Relaxed crystal structures

Pb19SnO20 (P4), relaxed in r2SCAN:
{"group": "P4", "cell": {"a": 12.598, "c": 5.337}, "sites": [["Sn", "1a", 0, 0, 0.1994], ["Pb", "1b", 0.5, 0.5, 0.226], ["Pb", "4d", 0.2979, 0.901, 0.225], ["Pb", "4d", 0.3968, 0.1997, 0.2243], ["Pb", "4d", 0.1979, 0.0993, 0.772], ["Pb", "2c", 0, 0.5, 0.7814], ["Pb", "4d", 0.2984, 0.4019, 0.7804], ["O", "4d", 0.1447, 0.9517, 0.0028], ["O", "4d", 0.3477, 0.0489, -0.0009], ["O", "4d", 0.247, 0.2503, -0.0036], ["O", "4d", 0.4519, 0.8506, 0.0084], ["O", "4d", 0.4475, 0.3503, 0.0033]]}

K8Pb8O11 (P2), no spin, relaxed in r2SCAN:
{"group": "P2", "cell": {"a": 8.551, "b": 8.419, "c": 8.373, "beta": 89.12}, "sites": [["Pb", "2e", 0.005, 0.2571, 0.2274], ["Pb", "2e", 0.9939, 0.7396, 0.7602], ["Pb", "2e", 0.4967, 0.7571, 0.2452], ["Pb", "2e", 0.5039, 0.2407, 0.7407], ["K", "2e", 0.7632, 0.0095, 0.0247], ["K", "2e", 0.2149, 0.9857, 0.5217], ["K", "2e", 0.7332, 0.5187, 0.4755], ["K", "2e", 0.2869, 0.48, 0.9782], ["O", "2e", 0.0354, -0.0025, 0.2361], ["O", "2e", 0.5343, 0.499, 0.7479], ["O", "2e", 0.7505, 0.2493, 0.2704], ["O", "2e", 0.7514, 0.7446, 0.2144], ["O", "1d", 0.5, 0.7949, 0.5], ["O", "1c", 0.5, 0.2116, 0], ["O", "1b", 0, 0.7242, 0.5]]}

K2Pb3O4 (P1), relaxed in r2SCAN:
{"group": "P1", "cell": {"a": 8.433, "b": 8.462, "c": 8.451, "alpha": 89.7, "beta": 91.13, "gamma": 89.48}, "sites": [["Pb", "1a", 0, 0.06, 0.03], ["Pb", "1a", 0.247, 0.2709, 0.2437], ["Pb", "1a", 0.2203, 0.7562, 0.7407], ["Pb", "1a", 0.7105, 0.7748, 0.2274], ["Pb", "1a", 0.7416, 0.2507, 0.7292], ["Pb", "1a", 0.7394, 0.7578, 0.743], ["Pb", "1a", 0.7237, 0.2625, 0.2423], ["Pb", "1a", 0.2271, 0.2701, 0.7319], ["Pb", "1a", 0.2185, 0.7595, 0.2241], ["K", "1a", 0.4547, 0.9844, 0.5123], ["K", "1a", 0.9511, 0.5356, 0.4614], ["K", "1a", 0.5138, 0.4865, 0.9552], ["K", "1a", 0.4996, 0.5362, 0.5085], ["K", "1a", 0.4594, 0.0263, 0.9562], ["K", "1a", -0.0027, 0.9894, 0.473], ["O", "1a", 0.2717, 0.0135, 0.2288], ["O", "1a", 0.206, 0.0141, 0.7227], ["O", "1a", 0.2521, 0.2779, -0.01], ["O", "1a", 0.7354, 0.2012, 0.9912], ["O", "1a", -0.0136, 0.2284, 0.2493], ["O", "1a", -0.0352, 0.8321, 0.1969], ["O", "1a", 0.755, 0.5038, 0.7131], ["O", "1a", 0.7006, 0.5163, 0.2391], ["O", "1a", 0.7301, 0.7989, 0.4839], ["O", "1a", 0.2167, 0.7244, 0.4796], ["O", "1a", 0.4796, 0.7536, 0.7674], ["O", "1a", 0.4842, 0.2585, 0.6986]]}

K14Pb17O24 (P1), relaxed in r2SCAN:
{"group": "P1", "cell": {"a": 11.983, "b": 11.954, "c": 11.949, "alpha": 60.08, "beta": 59.91, "gamma": 59.81}, "sites": [["Pb", "1a", 0.038, 0.008, 0.012], ["Pb", "1a", 0.1351, 0.1315, 0.1245], ["Pb", "1a", 0.6348, 0.1272, 0.1141], ["Pb", "1a", 0.139, 0.1141, 0.6259], ["Pb", "1a", 0.1144, 0.6353, 0.1296], ["Pb", "1a", 0.8816, 0.8804, 0.8778], ["Pb", "1a", 0.3853, 0.8788, 0.8593], ["Pb", "1a", 0.8849, 0.865, 0.3759], ["Pb", "1a", 0.8731, 0.3819, 0.8761], ["Pb", "1a", 0.6308, 0.6337, 0.6277], ["Pb", "1a", 0.1346, 0.6347, 0.607], ["Pb", "1a", 0.6283, 0.6192, 0.1252], ["Pb", "1a", 0.6205, 0.1316, 0.6263], ["Pb", "1a", 0.38, 0.3862, 0.3715], ["Pb", "1a", 0.8838, 0.3804, 0.3658], ["Pb", "1a", 0.3803, 0.3734, 0.8753], ["Pb", "1a", 0.3713, 0.8787, 0.3741], ["K", "1a", 0.5186, 0.516, 0.5087], ["K", "1a", 0.7682, 0.2638, 0.7158], ["K", "1a", 0.7624, 0.2196, 0.2599], ["K", "1a", 0.2622, 0.7208, 0.7577], ["K", "1a", 0.2215, 0.2747, 0.7486], ["K", "1a", 0.7208, 0.7609, 0.26], ["K", "1a", 0.2662, 0.2644, 0.2587], ["K", "1a", 0.7701, 0.7651, 0.7581], ["K", "1a", 0.0167, 0.5202, 0.9572], ["K", "1a", 0.5167, 0.016, 0.4606], ["K", "1a", 0.5176, 0.962, 0.0132], ["K", "1a", 0.0186, 0.465, 0.5094], ["K", "1a", 0.9675, 0.0157, 0.512], ["K", "1a", 0.4635, 0.5177, 0.0153], ["O", "1a", 0.9881, 0.2783, 0.0177], ["O", "1a", 0.7622, 0.9755, 0.2438], ["O", "1a", 0.0102, 0.0007, 0.2324], ["O", "1a", 0.2193, 0.7906, 0.9753], ["O", "1a", 0.2407, 0.0367, 0.9631], ["O", "1a", -0.0016, 0.2242, 0.776], ["O", "1a", 0.4832, 0.773, 0.5195], ["O", "1a", 0.2756, 0.4902, 0.7241], ["O", "1a", 0.5226, 0.4858, 0.7697], ["O", "1a", 0.7372, 0.2711, 0.4808], ["O", "1a", 0.7738, 0.5195, 0.4835], ["O", "1a", 0.5076, 0.7323, 0.2665], ["O", "1a", 0.2337, 0.5043, 0.2639], ["O", "1a", 0.7339, 0.0242, 0.7683], ["O", "1a", 0.5262, 0.7447, 0.9708], ["O", "1a", 0.0201, 0.2327, 0.4866], ["O", "1a", 0.2742, 0.2345, 0.5151], ["O", "1a", 0.7743, 0.7314, 0.012], ["O", "1a", 0.9899, 0.5202, 0.7266], ["O", "1a", 0.482, 0.0251, 0.2281], ["O", "1a", 0.5253, 0.2718, 0.227], ["O", "1a", 0.0215, 0.7755, 0.7249], ["O", "1a", 0.7452, 0.9856, 0.514], ["O", "1a", 0.2309, 0.497, 0.0092]]}

K7LiPb8O12 (P1), relaxed in r2SCAN:
{"group": "P1", "cell": {"a": 8.383, "b": 8.474, "c": 8.481, "alpha": 89.92, "beta": 89.64, "gamma": 90.34}, "sites": [["Pb", "1a", 0.26, 0.26, 0.2571], ["Pb", "1a", 0.2444, 0.7501, 0.7537], ["Pb", "1a", 0.751, 0.7652, 0.2445], ["Pb", "1a", 0.7647, 0.2498, 0.7467], ["Pb", "1a", 0.7634, 0.7647, 0.7586], ["Pb", "1a", 0.7404, 0.2499, 0.2552], ["Pb", "1a", 0.2416, 0.2557, 0.7443], ["Pb", "1a", 0.2653, 0.7547, 0.2442], ["Li", "1a", 0.0086, 0.1562, 0.0573], ["K", "1a", 0.9791, 0.5011, 0.0228], ["K", "1a", 0.4865, 0.9808, 0.5297], ["K", "1a", 0.9813, 0.5287, 0.4754], ["K", "1a", 0.5261, 0.4888, 0.9743], ["K", "1a", 0.5304, 0.5301, 0.529], ["K", "1a", 0.4714, 0.0234, 0.9765], ["K", "1a", 0.0282, 0.9769, 0.4724], ["O", "1a", 0.304, 0.01, 0.2691], ["O", "1a", 0.2281, 0.0032, 0.7261], ["O", "1a", 0.2113, 0.2608, 0.0021], ["O", "1a", 0.7911, 0.2141, 1.0023], ["O", "1a", -0.0001, 0.2399, 0.2816], ["O", "1a", 0.0076, 0.7454, 0.2295], ["O", "1a", 0.7918, 0.5062, 0.7562], ["O", "1a", 0.7177, 0.5054, 0.2437], ["O", "1a", 0.7523, 0.786, 0.5017], ["O", "1a", 0.2614, 0.7094, 0.4988], ["O", "1a", 0.5038, 0.7544, 0.7922], ["O", "1a", 0.5038, 0.2589, 0.7437]]}

Rb7LiPb8O12 (P1), relaxed in r2SCAN:
{"group": "P1", "cell": {"a": 8.623, "b": 8.874, "c": 8.832, "alpha": 89.97, "beta": 89.71, "gamma": 90.55}, "sites": [["Pb", "1a", 0.26, 0.26, 0.2571], ["Pb", "1a", 0.2614, 0.7711, 0.7547], ["Pb", "1a", 0.7665, 0.7644, 0.2673], ["Pb", "1a", 0.7643, 0.2727, 0.7681], ["Pb", "1a", 0.7644, 0.764, 0.7609], ["Pb", "1a", 0.7554, 0.2723, 0.2559], ["Pb", "1a", 0.2567, 0.2544, 0.7663], ["Pb", "1a", 0.2661, 0.7782, 0.2649], ["Li", "1a", 0.0098, 0.1805, 0.0637], ["Rb", "1a", 0.9987, 0.5248, 0.0275], ["Rb", "1a", 0.5063, 1.0008, 0.5332], ["Rb", "1a", 0.9995, 0.5311, 0.4945], ["Rb", "1a", 0.5241, 0.508, 0.9947], ["Rb", "1a", 0.5289, 0.5315, 0.5337], ["Rb", "1a", 0.4925, 0.0258, 0.995], ["Rb", "1a", 0.0275, 0.9972, 0.494], ["O", "1a", 0.2997, 0.0228, 0.2824], ["O", "1a", 0.2542, 0.014, 0.7411], ["O", "1a", 0.2139, 0.2593, 0.0122], ["O", "1a", 0.8017, 0.2403, 0.0123], ["O", "1a", 0.0065, 0.2498, 0.2804], ["O", "1a", 0.0162, 0.7573, 0.2564], ["O", "1a", 0.7881, 0.5175, 0.7703], ["O", "1a", 0.7407, 0.5163, 0.2556], ["O", "1a", 0.7595, 0.7805, 0.5141], ["O", "1a", 0.2738, 0.7376, 0.5091], ["O", "1a", 0.5126, 0.763, 0.794], ["O", "1a", 0.5108, 0.2716, 0.7715]]}

K7LiPb8O12 (R3), relaxed in r2SCAN:
{"group": "R3", "cell": {"a": 11.761, "c": 14.501}, "sites": [["Li", "3a", 0, 0, 0.0096], ["K", "3a", 0, 0, 0.5225], ["K", "9b", 0.1551, 0.8015, 0.3267], ["K", "9b", 0.1562, 0.8077, 0.8277], ["Pb", "3a", 0, 0, 0.2661], ["Pb", "3a", 0, 0, 0.7571], ["Pb", "9b", 0.6533, 0.8127, 0.5784], ["Pb", "9b", 0.6803, 0.8356, 0.0805], ["O", "9b", 0.116, 0.9321, 0.1929], ["O", "9b", 0.1055, 0.9228, 0.6769], ["O", "9b", 0.1818, 0.1783, 0.9953], ["O", "9b", 0.2446, 0.2564, 0.4883]]}

K7LiPb8O12 (R3), relaxed in r2SCAN:
{"group": "R3", "cell": {"a": 11.873, "c": 14.688}, "sites": [["K", "3a", 0, 0, 0], ["K", "9b", 0.0123, 0.5296, 0.539], ["K", "9b", 0.0171, 0.5344, 0.0372], ["Li", "3a", 0, 0, 0.307], ["Pb", "3a", 0, 0, 0.4792], ["Pb", "3a", 0, 0, 0.7709], ["Pb", "9b", 0.0057, 0.4966, 0.281], ["Pb", "9b", 0.0085, 0.4949, 0.7835], ["O", "9b", 0.0981, 0.6815, 0.2088], ["O", "9b", 0.1091, 0.6765, 0.7063], ["O", "9b", 0.1645, 0.0658, 0.3682], ["O", "9b", 0.1796, 0.0683, 0.85]]}
